Relaxed structures from a DFT study of a free-standing 0.76 nm thick (111) film of CoSi (P213); 12 atomic layers, unlike faces with the top one Co-terminated and cut 0.71 Å above the next Si layer

They can include metastable forms, forms that only their symmetry keeps from distorting, and reference structures, such as a clean host or a free molecule. Many lattices were held, and may come from another functional.

A film (12 Co and 12 Si atoms), relaxed in PBEsol:
24
Lattice="6.1989 0 0 3.0995 5.3684 0 0 0 22.4" pbc="T T F"
Si 6.199 3.579 7.579
Co 2.495 0.394 8.458
Co 4.611 1.964 8.458
Co 2.193 3.011 8.458
Si 6.751 1.46 8.96
Si 4.088 4.16 8.96
Si 7.758 5.116 8.96
Co 6.199 3.579 9.893
Si 3.099 1.789 10.119
Co 1.539 0.115 10.852
Co 5.329 1.276 10.852
Co 2.43 3.978 10.852
Si 7.173 2.347 11.661
Si 4.645 3.351 11.661
Si 6.779 5.038 11.661
Co 3.099 1.789 12.354
Si 0 0 12.536
Co 5.512 2.185 13.415
Co 7.749 3.681 13.415
Co 5.335 4.87 13.415
Si 4.11 0.495 14.193
Si 1.473 1.561 14.193
Si 3.715 3.312 14.193
Co 0 0 14.677

A film (12 Co and 12 Si atoms), relaxed in r2SCAN:
24
Lattice="6.1989 0 0 3.0995 5.3684 0 0 0 22.4" pbc="T T F"
Si 6.199 3.579 7.582
Co 2.49 0.397 8.462
Co 4.61 1.958 8.462
Co 2.198 3.013 8.462
Si 6.749 1.462 8.955
Si 4.091 4.161 8.955
Si 7.757 5.114 8.955
Co 6.199 3.579 9.892
Si 3.099 1.789 10.125
Co 1.544 0.113 10.851
Co 5.329 1.28 10.851
Co 2.426 3.975 10.851
Si 7.17 2.344 11.663
Si 4.644 3.356 11.663
Si 6.783 5.037 11.663
Co 3.099 1.789 12.355
Si 0 0 12.535
Co 5.502 2.184 13.416
Co 7.755 3.672 13.416
Co 5.34 4.88 13.416
Si 4.116 0.487 14.19
Si 1.464 1.561 14.19
Si 3.719 3.321 14.19
Co 0 0 14.677

A film (12 Co and 12 Si atoms, net moment 6.6 μB), relaxed in r2SCAN:
24
Lattice="6.1989 0 0 3.0995 5.3684 0 0 0 22.4" pbc="T T F"
Si 6.199 3.579 7.543
Co 2.482 0.392 8.445
Co 4.619 1.953 8.445
Co 2.198 3.023 8.445
Si 6.742 1.454 8.896
Si 4.087 4.171 8.896
Si 7.768 5.112 8.896
Co 6.199 3.579 9.9
Si 3.099 1.789 10.081
Co 1.527 0.102 10.878
Co 5.347 1.271 10.878
Co 2.424 3.995 10.878
Si 7.165 2.353 11.67
Si 4.654 3.355 11.67
Si 6.777 5.029 11.67
Co 3.099 1.789 12.311
Si 0 0 12.58
Co 5.489 2.194 13.43
Co 7.754 3.656 13.43
Co 5.355 4.887 13.43
Si 4.113 0.502 14.227
Si 1.478 1.556 14.227
Si 3.708 3.31 14.227
Co 0 0 14.726
